Relaxed surfaces of Sc4As3S (Pm-3m)

Miller indices refer to the conventional cell with roughly a = 5.4 Å. A slab's termination, or an adsorbate's site, needn't be the most stable one. Unless it was free, the lattice is the bulk crystal's, which may come from another functional.

A (100) slab (9 As, 3 S and 12 Sc atoms), relaxed in r2SCAN with the first 8 atoms held:
24
Lattice="5.4124 0 0 0 5.4124 0 0 0 28.4309" pbc="T T F"
S 0 0 12.862
Sc 2.706 0 12.862
Sc 0 2.706 12.862
As 2.706 2.706 12.862
Sc 0 0 15.569
As 2.706 0 15.569
As 0 2.706 15.569
Sc 2.706 2.706 15.569
As 2.706 2.706 7.232
S 0 0 7.474
Sc 2.706 0 7.588
Sc 0 2.706 7.588
Sc 2.706 2.706 10.147
Sc 0 0 10.184
As 2.706 0 10.17
As 0 2.706 10.17
S 0 0 18.248
Sc 2.706 0 18.282
Sc 0 2.706 18.282
As 2.706 2.706 18.264
Sc 0 0 20.817
Sc 2.706 2.706 20.88
As 2.706 0 21.07
As 0 2.706 21.07
